Relaxed surfaces of Ca4Bi2O (I4/mmm)

Miller indices refer to the conventional cell with roughly a = 4.7 Å, c = 16.5 Å. A slab's termination, or an adsorbate's site, needn't be the most stable one. Unless it was free, the lattice is the bulk crystal's, which may come from another functional.

A (101) slab (6 Bi, 12 Ca and 3 O atoms), relaxed in r2SCAN with the first 7 atoms held:
21
Lattice="4.7356 0 0 -2.3678 8.5884 0 0 0 27.9336" pbc="T T F"
Ca 0 7.283 12.062
O 2.368 7.283 12.062
Ca 0 1.284 12.805
Bi 0 4.401 13.699
Ca 2.368 6.63 14.338
Bi 2.368 0.271 14.977
Ca 2.368 3.388 15.871
Ca 2.367 0.068 7.576
O -0.001 0.573 7.757
Ca 0.001 2.59 8.694
Bi -0.001 5.771 9.073
Ca 2.367 7.869 9.72
Bi 2.369 1.6 10.516
Ca 2.367 4.784 11.3
O 2.368 5.873 16.61
Ca 0 5.96 16.614
Ca 2.369 8.548 17.342
Bi -0.001 3.138 18.37
Ca 2.369 5.462 18.931
Bi 0.002 7.458 19.451
Ca 2.367 1.784 19.865

A (110) slab (8 Bi, 16 Ca and 4 O atoms), relaxed in r2SCAN:
28
Lattice="6.6972 0 0 -3.3486 8.2555 0 0 0 28.4144" pbc="T T F"
Ca 1.788 0 7.804
Bi 3.288 2.381 9.105
Bi -0.061 5.875 9.105
O 0.176 0 9.256
Ca -0.039 2.697 9.383
Ca 3.31 5.558 9.383
Ca 4.965 0 10.586
Ca 1.654 0 10.999
O 3.363 0 12.527
Ca 3.343 2.674 12.508
Ca -0.005 5.582 12.508
Bi -0.022 2.321 12.57
Bi 3.327 5.934 12.57
Ca 5.049 0 14.107
Ca 1.7 0 14.307
Bi 3.327 2.321 15.844
Bi -0.022 5.934 15.844
O 0.015 0 15.887
Ca -0.005 2.674 15.906
Ca 3.343 5.582 15.906
Ca 5.003 0 17.415
Ca 1.616 0 17.829
Ca 3.31 2.697 19.031
Ca -0.039 5.558 19.031
O 3.525 0 19.159
Bi -0.061 2.381 19.31
Bi 3.288 5.875 19.31
Ca 5.137 0 20.61

A (112) slab (16 Bi, 32 Ca and 8 O atoms), relaxed in r2SCAN:
56
Lattice="8.9088 0 0 0 13.3944 0 0 0 27.4322" pbc="T T F"
O 0.34 0 7.945
Ca 2.39 0 8.408
Bi 2.025 3.541 8.389
Bi 2.025 9.853 8.389
Ca 8.312 1.637 8.834
Ca 2.685 6.697 8.812
Ca 8.312 11.758 8.834
Ca 8.248 4.925 9.204
Ca 8.248 8.47 9.204
Bi 5.46 0 9.636
Bi 5.631 6.697 9.639
Ca 4.958 3.311 9.785
Ca 4.958 10.083 9.785
O 7.297 3.355 10.421
O 7.297 10.04 10.421
Bi 0.87 0 11.494
Bi 0.823 6.697 11.523
Ca 1.397 3.306 11.638
Ca 1.397 10.089 11.638
Ca 7.017 1.65 12.036
Ca 7.017 11.744 12.036
Ca 6.939 5.028 12.2
Ca 6.939 8.367 12.2
Ca 3.849 0 12.633
Ca 3.918 6.697 12.815
Bi 4.256 3.335 12.966
Bi 4.256 10.059 12.966
O 6.515 0 13.723
O 6.268 6.697 13.71
Bi 8.527 3.362 14.466
Bi 8.527 10.032 14.466
Ca 8.865 0 14.617
Ca 0.025 6.697 14.8
Ca 5.844 1.67 15.232
Ca 5.844 11.725 15.232
Ca 5.766 5.047 15.397
Ca 5.766 8.347 15.397
Ca 2.477 3.391 15.794
Ca 2.477 10.003 15.794
Bi 3.051 0 15.909
Bi 3.004 6.697 15.938
O 5.486 3.342 17.011
O 5.486 10.052 17.011
Ca 7.825 3.386 17.647
Ca 7.825 10.009 17.647
Bi 7.152 0 17.793
Bi 7.323 6.697 17.796
Ca 4.535 1.773 18.228
Ca 4.535 11.622 18.228
Ca 1.189 0 18.62
Ca 4.471 5.061 18.598
Ca 4.471 8.334 18.598
Bi 1.849 3.156 19.043
Ca 1.484 6.697 19.025
Bi 1.849 10.238 19.043
O 3.534 6.697 19.488

A (213) slab (24 Bi, 48 Ca and 12 O atoms), relaxed in r2SCAN:
84
Lattice="10.5892 0 0 -2.1178 17.6913 0 0 0 26.9209" pbc="T T F"
Ca 8.006 0.67 7.654
Ca -1.7 15.007 7.935
Ca 9.767 6.127 8.055
Bi 2.042 7.131 8.287
Bi 1.12 16.151 8.27
Bi 8.734 12.136 8.523
Ca 1.133 0.861 8.642
Bi 9.56 3.176 8.616
Ca -0.023 9.641 8.6
O 6.403 0.488 8.946
O 5.187 9.202 8.917
Ca 3.282 9.955 9.326
Ca 4.367 1.202 9.489
Ca 5.22 7.189 9.493
Ca 1.075 13.005 9.705
Ca 4.082 16.041 9.721
Ca 2.131 4.201 9.816
Ca 6.513 10.404 10.003
Bi 7.41 16.699 10.133
Bi 8.525 7.833 10.334
O 1.093 10.628 10.298
O 2.169 1.816 10.355
Bi 4.249 12.929 10.501
Ca 7.369 1.608 10.683
Bi 5.294 4.1 10.731
Ca -1.051 10.816 11.434
Ca 7.423 13.553 11.386
Ca -0.015 1.957 11.54
Ca 1.121 7.715 11.469
Ca 0.074 16.588 11.484
Ca 8.405 4.89 11.591
Bi 4.207 8.588 12.333
Ca 2.171 11.124 12.349
O 7.467 11.295 12.329
Ca 3.222 2.293 12.514
Bi 3.133 17.439 12.464
O 8.484 2.174 12.603
Bi 0.005 13.701 12.738
Bi 1.024 4.799 12.766
Ca 5.342 11.473 13.228
Ca 7.376 8.544 13.358
Ca 3.223 14.31 13.405
Ca 6.308 17.551 13.516
Ca 4.272 5.626 13.563
Ca 6.306 2.696 13.693
Bi 1.053 0.468 14.183
Bi 0.035 9.371 14.155
O 3.164 11.996 14.318
Ca 8.426 11.877 14.407
Bi 6.397 14.422 14.457
O 4.181 2.875 14.592
Ca 9.477 3.045 14.572
Bi 7.442 5.581 14.587
Ca 3.243 9.28 15.33
Ca 1.074 12.213 15.381
Ca -1.133 15.274 15.437
Ca 4.225 0.617 15.535
Ca 2.11 3.354 15.487
Ca -0.062 6.455 15.452
Bi 6.354 10.07 16.19
Ca 4.279 12.562 16.238
Bi 7.399 1.24 16.42
O -0.034 3.542 16.623
Bi 3.123 6.337 16.587
O -1.11 12.354 16.566
Bi 2.12 15.162 16.788
Ca 5.135 3.766 16.918
Ca -1.072 9.968 17.105
Ca -0.017 1.164 17.216
Ca 5.448 15.82 17.2
Ca 6.428 6.981 17.428
Ca 7.281 12.968 17.432
Ca 8.366 4.215 17.595
O 6.461 4.968 18.004
O 5.245 13.681 17.975
Ca 1.082 4.528 18.321
Bi 2.088 10.994 18.305
Ca -0.074 13.309 18.279
Bi 2.914 2.034 18.398
Bi 9.606 7.039 18.634
Bi 8.411 15.71 18.651
Ca 1.881 8.043 18.866
Ca 0.641 16.854 18.986
Ca 3.643 13.5 19.267

A (312) slab (28 Bi, 56 Ca and 14 O atoms), relaxed in r2SCAN:
98
Lattice="14.6262 0 0 -4.7196 17.1812 0 0 0 25.3345" pbc="T T F"
O 9.911 16.351 7.784
Bi 7.571 2.627 7.908
Bi 5.147 11.225 7.905
Ca 4.344 2.837 8.189
Ca 9.802 7.32 8.226
Ca 1.897 11.48 8.233
Ca -3.091 15.034 8.218
Ca 7.873 15.897 8.227
Ca -0.313 6.302 8.346
Bi 1.299 3.809 8.378
Bi -1.22 12.417 8.512
Ca 9.283 0.052 8.881
Ca 6.72 8.722 8.985
Ca 0.451 0.806 9.116
O 7.951 6.828 9.051
O 5.774 15.363 9.062
Bi 3.698 0.028 9.432
Bi 1.321 8.628 9.439
Ca 6.596 5.086 9.608
Ca 4.285 13.714 9.585
Ca 9.968 3.718 9.721
Ca -1.897 9.509 9.668
Ca 7.586 12.364 9.747
Bi 9.538 9.985 10.017
Bi 11.932 1.427 10.079
Ca 3.061 5.927 10.123
Ca 0.611 14.556 10.102
O 4.592 4.01 10.313
Bi 11.923 6.276 10.43
O 2.256 12.511 10.354
Ca 6.244 1.668 10.878
Ca 3.812 10.368 10.897
Bi 9.546 14.801 10.911
Ca 2.726 2.635 11.069
Ca -0.549 3.573 11.234
Ca 0.365 11.287 11.152
Ca 8.712 7.035 11.294
Ca 6.429 15.64 11.25
Ca -3.09 12.38 11.357
Bi 5.474 7.661 11.65
Bi 3.163 16.217 11.565
O 0.758 1.595 11.899
O -1.509 9.949 11.884
Ca -2.472 16.533 12.227
Ca -0.114 7.992 12.316
Bi 8.231 3.995 12.358
Bi 5.841 12.581 12.35
Ca 13.519 0.337 12.611
Ca 4.983 4.632 12.667
Ca 11.074 8.927 12.723
Ca 2.623 13.223 12.667
Ca 10.08 1.272 13.018
Bi 1.736 5.269 12.977
Bi -0.594 13.865 12.984
Ca 7.719 9.912 13.107
O 9.209 7.669 13.436
O 6.756 16.496 13.45
Bi 4.492 1.603 13.685
Bi 2.084 10.228 13.769
Ca 1.255 2.229 14.041
Ca 8.337 14.065 13.977
Ca 10.516 5.691 14.101
Ca -1.182 10.805 14.084
Ca 4.882 15.158 14.182
Ca 7.24 6.629 14.265
Bi 10.327 11.645 14.423
Ca 1.435 16.077 14.438
Ca 3.723 7.596 14.457
Bi 12.67 2.988 14.904
O 5.374 5.254 15.021
O 2.991 13.935 14.98
Ca 6.905 3.337 15.211
Ca 4.636 11.889 15.232
Bi -1.966 7.837 15.255
Bi -4.291 16.46 15.317
Ca -0.002 5.546 15.614
Ca -2.34 14.082 15.588
Ca 3.37 4.178 15.726
Ca 0.962 12.732 15.749
Ca 7.144 16.936 15.666
Bi 8.645 0.636 15.895
Bi 6.268 9.236 15.903
Ca 9.515 8.458 16.218
Ca 3.246 0.542 16.35
O 2.015 2.436 16.284
O -0.527 11.082 16.272
Ca 0.683 9.212 16.453
Bi 6.467 14.028 16.823
Ca 10.28 2.962 16.989
Bi 8.667 5.455 16.957
Ca 0.164 1.944 17.109
Ca 5.622 6.427 17.146
Ca -2.626 10.549 17.107
Ca 8.338 11.411 17.117
Ca 3.35 14.965 17.102
Bi 2.396 6.637 17.426
Bi 0.1 15.22 17.429
O 9.962 10.094 17.55

A (111) slab (28 Bi, 56 Ca and 14 O atoms), relaxed in r2SCAN with the first 36 atoms held:
98
Lattice="13.3944 0 0 -3.3486 16.8472 0 0 0 26.5063" pbc="T T F"
Bi 0 1.607 11.253
Bi 6.697 1.607 11.253
Ca 3.349 1.975 11.327
Ca 10.046 1.975 11.327
Ca 0 4.785 11.897
Ca 6.697 4.785 11.897
Bi 3.349 5.153 11.972
Bi 10.046 5.153 11.972
O 0 7.425 12.433
O 6.697 7.425 12.433
Ca -1.674 15.849 12.433
Ca 1.674 15.849 12.433
Ca 5.023 15.849 12.433
Ca 8.372 15.849 12.433
Bi 3.349 9.698 12.894
Bi 10.046 9.698 12.894
Ca 0 10.065 12.968
Ca 6.697 10.065 12.968
Ca 3.349 12.876 13.538
Ca 10.046 12.876 13.538
Bi 0 13.243 13.613
Bi 6.697 13.243 13.613
Ca 1.674 7.092 14.074
Ca 5.023 7.092 14.074
Ca 8.372 7.092 14.074
Ca 11.72 7.092 14.074
O 3.349 15.516 14.074
O 10.046 15.516 14.074
Bi 3.349 0.942 14.535
Bi 10.046 0.942 14.535
Ca 0 1.309 14.609
Ca 6.697 1.309 14.609
Ca 3.349 4.119 15.179
Ca 10.046 4.119 15.179
Bi 0 4.487 15.254
Bi 6.697 4.487 15.254
Ca -1.562 8.43 7.778
Ca 5.097 8.491 7.775
O -0.02 0.411 7.888
Bi 3.534 2.037 7.876
Bi 9.815 2.047 7.88
Ca -0.036 2.501 7.931
Ca 6.668 2.868 8.216
Bi -0.068 5.761 8.573
Bi 6.622 5.901 8.592
Ca 3.298 4.992 8.76
Ca 10.072 5.005 8.768
Ca -1.744 16.535 8.989
Ca 8.406 16.527 8.988
O 10.273 8.439 9.268
O 3.557 8.47 9.277
Ca 1.588 16.491 9.252
Ca 5.083 16.493 9.257
Bi 0.014 10.449 9.559
Bi 6.702 10.466 9.565
Ca 3.352 10.708 9.85
Ca 10.064 10.703 9.834
Bi 3.335 13.959 10.157
Bi 10.035 13.916 10.267
Ca 1.684 7.83 10.47
Ca 8.389 7.847 10.494
Ca -0.068 13.464 10.472
Ca 6.735 13.467 10.476
O 0.022 15.989 10.727
O 6.664 15.994 10.723
Ca 5.056 7.776 10.867
Ca 11.754 7.763 10.867
Ca 1.709 15.181 15.641
Ca 8.401 15.163 15.637
O 10.069 6.95 15.781
O 3.316 6.951 15.782
Ca 3.385 9.479 16.034
Ca 9.981 9.472 16.031
Ca -1.66 15.099 16.01
Ca 5.034 15.107 16.036
Bi 6.686 9.02 16.238
Bi -0.006 8.989 16.351
Ca 6.698 12.222 16.649
Ca 0.015 12.251 16.679
Bi 3.347 12.493 16.947
Bi 10.06 12.476 16.939
Ca 1.735 6.449 17.248
O 0.223 14.504 17.238
O 6.906 14.471 17.23
Ca 11.635 6.452 17.256
Ca 5.057 6.413 17.518
Ca 8.303 6.404 17.518
Ca 3.374 1.092 17.738
Ca 9.997 1.099 17.745
Bi 13.319 0.192 17.914
Bi 6.629 0.334 17.93
Ca -0.03 3.226 18.29
Ca 6.662 3.592 18.577
Bi 3.116 4.048 18.627
Bi 10.232 4.056 18.629
O 6.677 5.682 18.618
Ca 8.447 14.445 18.729
Ca 1.784 14.517 18.73

A (101) slab (12 Bi, 24 Ca and 6 O atoms), relaxed in r2SCAN:
42
Lattice="4.7356 0 0 0 17.1768 0 0 0 28.6763" pbc="T T F"
Ca 2.368 0.103 7.583
O 0 0.565 7.786
Ca 0 2.574 8.753
Ca 2.368 11.484 8.816
Bi 2.368 14.44 9.061
Bi 0 5.652 9.231
Ca 2.368 7.712 9.671
Ca 0 16.467 9.751
Bi 0 10.117 10.25
Bi 2.368 1.526 10.575
Ca 2.368 4.651 11.313
Ca 0 13.37 11.36
Ca 0 7.276 12.008
O 2.368 7.432 12.044
O 0 15.718 12.052
Ca 2.368 15.814 12.066
Ca 2.368 9.812 12.736
Ca 0 1.3 12.888
Bi 0 4.437 13.735
Bi 2.368 12.934 13.719
Ca 2.368 6.687 14.323
Ca 0 15.162 14.354
Bi 2.368 0.234 14.941
Bi 0 8.914 14.957
Ca 2.368 3.371 15.788
Ca 0 12.037 15.941
Ca 0 6.035 16.61
O 2.368 6.131 16.624
O 0 14.416 16.632
Ca 2.368 14.573 16.669
Ca 2.368 8.479 17.316
Ca 0 0.021 17.363
Bi 0 3.145 18.101
Bi 2.368 11.731 18.426
Ca 2.368 5.381 18.925
Ca 0 14.137 19.005
Bi 2.368 16.197 19.445
Bi 0 7.408 19.616
Ca 2.368 2.098 19.924
Ca 0 10.365 19.86
O 2.368 4.107 20.89
Ca 0 4.569 21.094

A (211) slab (20 Bi, 40 Ca and 10 O atoms), relaxed in r2SCAN:
70
Lattice="10.5892 0 0 -4.2357 16.6463 0 0 0 25.5232" pbc="T T F"
Ca -2.515 16.644 7.533
Bi 0.02 6.069 7.831
Bi 3.371 14.17 7.801
Ca 3.447 10.721 8.4
Ca 1.139 16.38 8.535
O 0.061 0.739 8.582
Ca 0.29 3.032 8.589
Ca 3.199 6.25 8.621
Ca 8.266 8.041 8.601
O 3.063 8.545 8.832
Bi 3.396 2.392 8.96
Ca 6.218 13.583 9.158
Bi 6.455 10.574 9.293
Ca 8.624 0.109 9.39
Ca 0.995 8.437 9.665
Bi -1.202 14.477 9.65
Bi 6.282 6.09 10.057
O 6.414 0.431 10.443
Ca 6.272 2.949 10.417
Ca -1.213 11.215 10.517
O -1.124 8.795 10.628
Ca 1.091 0.351 10.66
Ca 4.303 8.558 10.708
Ca 2.25 14.064 10.904
Ca -1.079 5.825 10.99
Bi 9.506 2.701 11.444
Bi 2.054 11.007 11.513
Ca 4.251 0.385 11.611
Ca 7.389 8.682 11.742
Bi 2.114 6.498 12.042
Bi 5.326 14.766 11.956
Ca 2.186 3.348 12.374
Ca 5.305 11.437 12.487
O 2.152 0.401 12.68
Ca 7.448 0.523 12.652
O 5.26 9 12.843
Ca -0.035 8.878 12.871
Ca -2.128 14.61 13.036
Ca 5.226 6.053 13.149
Bi 5.298 2.903 13.481
Bi -2.15 11.281 13.567
Ca 0.024 0.719 13.781
Ca 3.162 9.016 13.912
Bi 1.123 15.04 14.011
Bi 8.496 6.7 14.079
Ca 8.491 3.576 14.533
Ca 0.927 11.984 14.619
Ca 3.11 0.843 14.815
O 8.536 0.606 14.895
Ca 6.321 9.05 14.863
Ca 4.39 14.833 15.006
Ca 1.141 6.452 15.106
O 0.998 8.97 15.081
Bi 1.13 3.311 15.466
Ca 6.418 0.964 15.858
Bi 4.379 11.571 15.873
Ca -1.212 9.292 16.133
Bi -3.279 15.474 16.231
Ca -3.041 12.465 16.365
Bi 4.017 7.009 16.563
O 4.349 0.856 16.692
Ca 9.736 1.36 16.922
Ca 4.214 3.151 16.902
Ca 7.123 6.369 16.934
O 7.352 8.662 16.941
Ca 2.037 9.667 16.988
Ca -0.27 15.327 17.123
Bi 7.393 3.332 17.692
Bi -0.195 11.877 17.722
Ca 5.692 9.403 17.991

A (103) slab (16 Bi, 32 Ca and 8 O atoms), relaxed in r2SCAN:
56
Lattice="9.4713 0 0 -2.3678 10.891 0 0 0 29.4543" pbc="T T F"
Ca 7.103 9.312 7.759
Ca 4.732 1.888 8.088
Ca 0.001 2.056 8.134
Bi 2.343 0.117 8.806
Bi 7.125 0.117 8.795
Ca 4.508 7.783 9.342
Ca 0.235 7.802 9.362
O 7.09 8.066 9.466
Bi 4.715 4.51 9.588
Bi 0.022 4.593 9.639
O 2.375 7.962 9.808
Ca 7.093 6.247 10.951
Ca 7.1 9.75 11.137
Ca 2.376 9.77 11.112
Ca 7.107 2.754 11.24
Ca 2.379 6.176 11.171
Ca 2.363 2.713 11.257
Bi -0.023 7.985 12.666
Bi 4.761 7.976 12.665
O 7.102 4.603 12.831
O 2.37 4.603 12.907
Ca -0.024 4.716 12.916
Ca 4.76 4.701 12.91
Bi 0.002 1.383 13.222
Bi 4.733 1.384 13.222
Ca 2.366 3.171 14.736
Ca 7.105 3.167 14.718
Ca 2.368 6.795 14.726
Ca 7.104 6.817 14.698
Ca 4.736 10.434 14.728
Ca -0.001 10.412 14.756
Bi -0.002 4.955 16.233
Bi 4.739 4.954 16.232
Ca 0.024 1.622 16.538
Ca 4.711 1.637 16.544
O 7.101 1.735 16.547
O 2.37 1.735 16.623
Bi 7.127 9.245 16.789
Bi 2.343 9.253 16.789
Ca 2.364 3.584 18.215
Ca 7.108 3.625 18.197
Ca 7.092 0.162 18.283
Ca 0.004 7.479 18.317
Ca 4.727 7.459 18.342
Ca 2.378 0.091 18.503
O 4.728 9.267 19.646
Bi -0.022 1.745 19.815
Bi 4.757 1.828 19.867
O 0.014 9.164 19.988
Ca 2.596 9.446 20.112
Ca 6.868 9.427 20.092
Bi 7.128 6.221 20.649
Bi 2.347 6.222 20.659
Ca -0.001 4.282 21.32
Ca 4.739 4.45 21.366
Ca 0 7.917 21.696

A (312) slab (14 Bi, 28 Ca and 7 O atoms), relaxed in r2SCAN with the first 18 atoms held:
49
Lattice="8.9088 0 0 3.8742 14.1037 0 0 0 24.9205" pbc="T T F"
Ca 8.888 6.353 10.938
Bi 6.023 13.281 10.871
Ca 7.021 3.301 11.194
Ca 4.504 10.353 11.194
Ca 5.154 0.25 11.45
Bi 2.984 7.426 11.517
O 7.65 1.141 11.93
Bi 7.282 8.96 12.344
Ca 1.238 2.032 12.411
Ca 5.762 6.032 12.667
Ca 12.154 13.084 12.667
Ca 10.287 10.032 12.923
Bi 4.243 3.105 12.99
O 3.874 10.924 13.404
Bi 8.54 4.639 13.818
Ca 6.371 11.815 13.885
Ca 7.021 1.711 14.141
Ca 4.504 8.763 14.141
O 4.564 13.967 7.879
Bi 8.42 7.927 7.977
Ca 2.397 1.105 8.221
Ca 4.482 11.883 8.22
Ca 7.259 4.844 8.284
Bi 5.416 2.161 8.56
Ca 11.309 8.986 8.854
O 4.553 9.675 9.031
Ca 8.172 0.69 9.321
Bi 9.823 3.58 9.586
Ca 5.746 7.761 9.558
Ca 7.877 10.621 9.687
Ca 3.922 4.484 10.103
Bi 10.65 11.852 10.148
O 6.306 5.504 10.41
Ca 2.613 5.644 14.385
Bi 9.368 13.005 14.937
O 5.237 6.592 15.002
Ca 7.515 7.535 15.197
Bi 0.777 0.187 15.443
Ca 3.355 11.36 15.644
Ca 3.539 1.528 15.667
Ca 5.762 4.354 15.741
Bi 10.574 8.527 15.837
O 7.016 2.53 16.368
Ca 9.175 3.236 16.486
Bi 5.87 9.884 16.888
Ca 8.729 10.678 16.956
Ca 4.212 7.172 17.082
Ca 7.033 0.619 17.199
Bi 3.15 4.148 17.473

A (217) slab (28 Bi, 56 Ca and 14 O atoms), relaxed in r2SCAN:
98
Lattice="10.5892 0 0 2.1178 22.1899 0 0 0 26.0509" pbc="T T F"
Ca 5.383 0.094 7.732
Bi 9.495 19.948 7.938
Ca 8.873 12.02 7.982
Ca 8.602 0.837 8.089
Bi 8.763 8.872 8.07
O 12.606 22.149 8.067
Ca 5.809 8.049 8.188
Bi 10.67 14.865 8.214
Ca 6.623 18.862 8.245
Bi 9.722 3.93 8.305
Ca 1.081 1.435 9
Ca 2.024 12.578 9.149
Ca 3.04 15.904 9.129
Ca 2.04 4.867 9.219
Ca 2.004 20.422 9.242
O 6.341 1.275 9.264
O 7.434 12.399 9.491
Bi 4.019 10.141 9.623
Ca 0.888 9.104 9.66
Bi 5.311 21.293 9.725
Bi 5.279 5.321 9.764
Ca 5.397 13.107 9.829
Bi 6.284 16.288 9.807
Ca 9.649 17.503 10.008
Ca 4.356 2.197 10.09
Ca 8.633 6.424 10.113
O 3.204 14.032 10.442
Ca 7.517 2.914 10.492
O 2.231 3.004 10.58
Ca 8.507 13.974 10.654
Ca 7.49 10.541 10.788
Ca 8.619 21.671 10.868
Bi 10.634 11.547 11.444
Bi 2.063 17.821 11.424
Bi 9.566 0.458 11.5
Ca 10.58 3.508 11.479
Ca 11.59 14.623 11.457
Bi 1.031 6.683 11.605
Ca 4.261 7.665 12.028
Ca 5.305 18.719 12.08
Ca 4.283 15.329 12.244
Ca 3.217 4.269 12.344
O 8.48 4.085 12.396
O 9.512 15.147 12.417
Ca 2.114 0.751 12.535
Ca 3.215 11.786 12.459
Bi 8.489 19.143 12.946
Ca 6.375 4.967 12.978
Bi 7.473 8.083 12.99
Bi 5.277 1.857 13.104
Bi 6.293 12.916 13.06
Ca 7.391 16.032 13.073
Ca 11.652 20.249 13.516
O 4.254 5.853 13.634
Ca 10.551 9.214 13.592
Ca 10.549 16.73 13.707
O 5.286 16.914 13.654
Ca 9.483 5.67 13.807
Ca 8.461 2.28 13.971
Ca 9.504 13.335 14.023
Bi 2.146 14.317 14.446
Bi 1.114 3.178 14.627
Ca 2.176 6.376 14.594
Bi 3.132 9.453 14.607
Ca 3.186 17.491 14.572
Bi 4.2 20.541 14.551
Ca 7.265 21.518 15.183
Ca 6.276 10.458 15.263
Ca 5.259 7.025 15.397
O 11.535 17.995 15.471
O 10.562 6.967 15.609
Ca 6.249 18.086 15.559
Ca 5.133 14.575 15.938
Ca 4.117 3.497 16.043
Ca 9.41 18.803 15.961
Bi 7.481 4.711 16.244
Ca 8.369 7.892 16.222
Bi 8.487 15.678 16.287
Bi 10.573 21.897 16.326
Bi 9.747 10.858 16.427
Ca 2.289 11.896 16.391
O 6.332 8.6 16.56
Ca 1.173 0.577 16.809
Ca 11.726 16.133 16.832
O 7.425 19.725 16.787
Ca 10.726 5.096 16.922
Ca 1.153 8.422 16.902
Ca 2.096 19.564 17.051
Bi 4.044 17.07 17.746
Ca 7.143 2.137 17.806
Bi 3.096 6.134 17.837
Ca 7.957 12.95 17.863
Bi 5.003 12.127 17.981
Ca 5.164 20.163 17.962
O 3.278 21.04 17.984
Bi 4.271 1.051 18.113
Ca 4.893 8.98 18.069
Ca 8.382 20.905 18.319
